Relaxed point defects in Na2Pt3Sb (R-3m)

Each is one defect in a periodic cell, named by the atoms that it adds and removes. Nearby atoms may have rearranged, and its site needn't be the most stable one. Unless it was free, the lattice is the bulk crystal's, which may come from another functional.

One interstitial H atom (HNa12Pt18Sb6), relaxed in r2SCAN with the lattice free:
37
Lattice="-2.7928 -1.6124 8.4932 -8.3579 4.8417 0.0075 -8.3437 -4.8173 0.0151" pbc="T T T"
Sb -5.528 -0.051 0.01
Sb -11.107 -0.022 0.018
Na -13.869 -1.642 0.589
Na -8.312 -1.633 0.582
Na -11.107 3.187 0.618
Pt -9.738 -3.997 2.138
Pt -11.078 -1.647 2.114
Pt -5.549 -1.645 2.143
Pt -9.714 0.743 2.147
Pt -15.261 0.788 2.116
Pt -6.921 0.786 2.106
Pt -4.169 0.773 2.14
Pt -8.286 3.122 2.13
Pt -12.498 0.756 2.151
H -9.4 4.172 2.864
Na -8.319 -1.659 3.669
Na -13.896 -1.635 3.677
Na -11.192 3.138 3.726
Sb -11.147 -3.232 4.279
Sb -8.328 1.519 4.271
Sb -13.901 1.573 4.264
Na -5.55 -0.052 4.843
Na -16.668 -0.024 4.899
Na -11.119 -0.041 4.85
Pt -11.104 -4.868 6.374
Pt -9.718 -2.456 6.379
Pt -6.932 -2.468 6.386
Pt -15.285 -2.448 6.386
Pt -12.511 -2.439 6.391
Pt -8.323 -0.059 6.383
Pt -13.902 -0.03 6.394
Pt -12.512 2.375 6.4
Pt -9.723 2.374 6.367
Na -16.676 -0.029 7.936
Na -11.108 -0.042 7.904
Na -5.546 -0.042 7.896
Sb -11.105 3.188 8.497

One Pt vacancy (Na16Pt23Sb8), relaxed in r2SCAN:
47
Lattice="-5.5501 3.2044 8.4896 -5.5501 -3.2044 -8.4896 0 -6.4088 8.4896" pbc="T T T"
Sb -5.551 -6.398 -4.248
Sb -2.775 -1.627 -4.209
Na -5.555 -3.193 -3.661
Pt -6.926 -5.589 -2.13
Pt -6.926 -0.82 -2.115
Na -5.555 -3.216 -0.584
Sb -5.551 -0.011 0.003
Na -5.541 -6.411 0.6
Na -8.325 -1.612 0.597
Na -2.775 -1.583 0.558
Pt -2.775 -6.409 2.122
Pt -9.707 -4.002 2.127
Pt -6.943 -4.002 2.127
Pt -4.156 -3.995 2.12
Pt -1.394 -3.995 2.12
Pt -5.55 -1.602 2.122
Pt 0 -1.602 2.122
Pt -9.706 0.791 2.125
Pt -6.944 0.791 2.125
Pt -4.157 0.798 2.118
Pt -1.393 0.798 2.118
Na -5.541 -6.407 3.645
Na -2.775 -1.592 3.648
Na -8.325 -1.621 3.687
Sb -8.325 -8.005 4.247
Sb -5.55 -3.194 4.242
Na -8.325 -4.831 4.833
Na -2.775 -4.774 4.804
Na -5.545 0.011 4.829
Pt -4.132 -7.109 6.307
Pt -1.418 -7.109 6.307
Pt -5.55 -4.807 6.367
Pt 0 -4.807 6.367
Pt -9.683 -2.504 6.427
Pt -6.968 -2.504 6.427
Pt -4.174 -2.384 6.36
Pt -2.775 0 6.367
Pt -4.174 2.384 6.375
Na -8.325 -4.839 7.93
Na -2.775 -4.782 7.901
Na -5.545 -0.011 7.905
Sb -8.325 -1.578 8.454
Sb -2.775 -1.608 8.488
Sb -5.55 3.194 8.493
Na -5.559 -3.207 9.089
Pt -2.775 -3.204 10.612
Na -5.559 -3.202 12.135
